Relaxed surfaces of Zr2Mo2C3 (C2/m)

Miller indices refer to the conventional cell with roughly a = 10.9 Å, b = 3.2 Å, c = 5.5 Å, beta = 106.5°. A slab's termination, or an adsorbate's site, needn't be the most stable one. Unless it was free, the lattice is the bulk crystal's, which may come from another functional.

A (001) slab (9 C, 6 Mo and 6 Zr atoms), relaxed in r2SCAN:
21
Lattice="3.2038 0 0 1.6019 5.5082 0 0 0 28.9918" pbc="T T F"
Mo 3.204 2.672 7.589
C 1.602 3.957 7.903
Zr 1.602 0.048 8.502
C 3.204 1.678 9.24
Zr 1.602 3.191 10.159
C 3.204 4.803 10.605
Mo 3.204 0.628 11.057
Mo 3.204 4.494 12.718
C 3.204 0.271 13.177
Zr 1.602 1.897 13.677
C 3.204 3.417 14.496
Zr 1.602 4.937 15.315
C 1.602 1.055 15.815
Mo 3.204 2.34 16.274
Mo 1.602 0.697 17.935
C 3.204 2.031 18.387
Zr 1.602 3.643 18.833
C 3.204 5.156 19.752
Zr 3.204 1.278 20.49
C 1.602 2.878 21.088
Mo 3.204 4.162 21.403

A (201) slab (12 C, 8 Mo and 8 Zr atoms), relaxed in r2SCAN:
28
Lattice="3.2038 0 0 1.6019 8.9041 0 0 0 27.0076" pbc="T T F"
Mo 1.602 8.886 7.633
C 3.204 7.596 7.802
Zr 1.602 6.052 8.546
C 3.204 4.401 8.633
Zr 1.602 2.808 8.902
C 3.204 1.068 9.365
Mo 3.204 8.634 9.802
Mo 3.204 4.614 10.81
C 1.602 3.277 11.101
Zr 3.204 1.659 11.572
C 3.204 8.855 11.852
Zr 1.602 7.146 12.14
C 3.204 5.535 12.702
Mo 1.602 4.181 13.09
Mo 1.602 0.209 13.917
C 1.602 7.76 14.306
Zr 3.204 6.148 14.867
C 1.602 4.439 15.155
Zr 3.204 2.731 15.435
C 1.602 1.113 15.907
Mo 1.602 8.68 16.198
Mo 1.602 4.66 17.205
C 3.204 3.322 17.642
Zr 1.602 1.582 18.106
C 1.602 8.893 18.374
Zr 3.204 7.242 18.461
C 1.602 5.698 19.206
Mo 3.204 4.409 19.374
